Relaxed structures: Pm-3m SrTl(111) on Pm-3m LaB6(111)

1 cell of SrTl(111) on 1 of LaB6(111), with [01-1] along [10-1]; the film is strained by +2.9% and +2.9% in the plane and −0.9% along its normal. The learned potential PET-MAD placed the film on the substrate, for up to three pairs of terminations. DFT then relaxed up to 6 Å on each side of the interface, with the rest of the substrate held and the rest of the film rigid, and the same atoms of each slab alone.

The interface (30 B, 5 La, 5 Sr and 5 Tl atoms), relaxed in r2SCAN+rVV10:
45
Lattice="5.8659 0 0 -2.9329 5.08 0 0 0 35.84" pbc="T T F"
B 0.809 0.465 6.827
B 5.06 0.463 6.832
B 2.936 4.149 6.829
La -0.007 3.385 7.237
B 2.072 1.197 7.558
B 3.797 1.196 7.559
B 2.934 2.686 7.554
B 2.933 0.692 9.041
B 2.064 2.196 9.038
B 3.8 2.195 9.039
La -2.93 5.074 9.595
B -0.881 2.88 10.015
B 0.879 2.88 10.014
B -0.002 4.404 10.016
B 0 2.37 11.459
B -0.881 3.895 11.459
B 0.881 3.895 11.459
La 2.933 1.693 11.938
B 0.001 1.016 12.432
B -2.053 4.572 12.434
B 2.053 4.572 12.432
B 0.885 0.508 13.868
B 4.987 0.507 13.868
B 2.935 4.06 13.868
La 0.008 3.379 14.356
B 2.055 1.184 14.842
B 3.817 1.183 14.844
B 2.936 2.709 14.842
B 2.937 0.671 16.293
B 2.054 2.201 16.294
B 3.821 2.201 16.294
La 5.864 0.001 16.678
B -0.819 2.91 17.154
B 0.826 2.91 17.151
B 0.003 4.334 17.154
Sr 2.931 1.695 18.951
Tl 5.858 0.005 20.138
Sr 0.004 3.385 20.823
Tl 3.008 1.655 22.28
Sr -2.905 5.066 23.5
Tl 0.002 3.387 24.559
Sr 2.936 1.692 25.668
Tl 0.006 0.009 27.208
Sr 0.004 3.397 28.125
Tl 2.932 1.713 28.93

The strained slab of Pm-3m SrTl(111) alone (5 Sr and 5 Tl atoms), relaxed in r2SCAN+rVV10:
10
Lattice="5.8659 0 0 -2.9329 5.08 0 0 0 23.04" pbc="T T F"
Sr 2.934 1.694 6.507
Tl 0.002 0.002 7.526
Sr 0.009 3.385 8.738
Tl 2.948 1.69 9.875
Sr -2.923 5.073 11.076
Tl 0.006 3.381 12.163
Sr 2.941 1.686 13.271
Tl 0.011 0.004 14.812
Sr 0.008 3.391 15.728
Tl 2.937 1.707 16.533

The interface (30 B, 5 La, 5 Sr and 5 Tl atoms), relaxed in r2SCAN+rVV10:
45
Lattice="5.8659 0 0 -2.9329 5.08 0 0 0 35.84" pbc="T T F"
B 0.809 0.465 6.774
B 5.06 0.463 6.779
B 2.936 4.149 6.776
La -0.007 3.385 7.184
B 2.072 1.197 7.505
B 3.797 1.196 7.506
B 2.934 2.686 7.501
B 2.933 0.692 8.988
B 2.064 2.196 8.985
B 3.8 2.195 8.986
La -2.93 5.074 9.542
B -0.881 2.88 9.962
B 0.879 2.88 9.961
B -0.002 4.404 9.963
B 0 2.37 11.406
B -0.881 3.895 11.406
B 0.881 3.895 11.406
La 2.933 1.693 11.885
B 0.001 1.014 12.375
B -2.054 4.572 12.377
B 2.055 4.572 12.375
B 0.882 0.507 13.811
B 4.989 0.506 13.81
B 2.935 4.062 13.812
La 0.005 3.384 14.325
B 2.059 1.185 14.771
B 3.815 1.183 14.77
B 2.936 2.704 14.771
B 2.94 0.678 16.22
B 2.065 2.194 16.225
B 3.815 2.193 16.221
La -2.928 5.077 16.622
B -0.828 2.904 17.037
B 0.84 2.9 17.044
B 0.003 4.345 17.039
Sr 2.943 1.683 19.13
Tl 0.015 3.379 19.381
Tl 2.966 5.012 21.049
Sr -0.023 3.335 22.436
Tl 2.895 1.655 23.189
Sr 2.907 5.03 24.61
Tl -0.025 3.339 25.732
Sr 2.905 1.651 26.892
Tl 2.901 5.041 28.117
Sr -0.032 3.345 29.106

The strained slab of Pm-3m SrTl(111) alone (5 Sr and 5 Tl atoms), relaxed in r2SCAN+rVV10:
10
Lattice="5.8659 0 0 -2.9329 5.08 0 0 0 23.04" pbc="T T F"
Tl 0.046 3.292 6.512
Sr 2.959 1.605 7.317
Tl 2.961 4.992 8.233
Sr -0.002 3.303 9.795
Tl 2.926 1.61 10.857
Sr 2.93 4.991 12.035
Tl -0.002 3.3 13.158
Sr 2.928 1.612 14.318
Tl 2.924 5.002 15.543
Sr -0.009 3.306 16.531
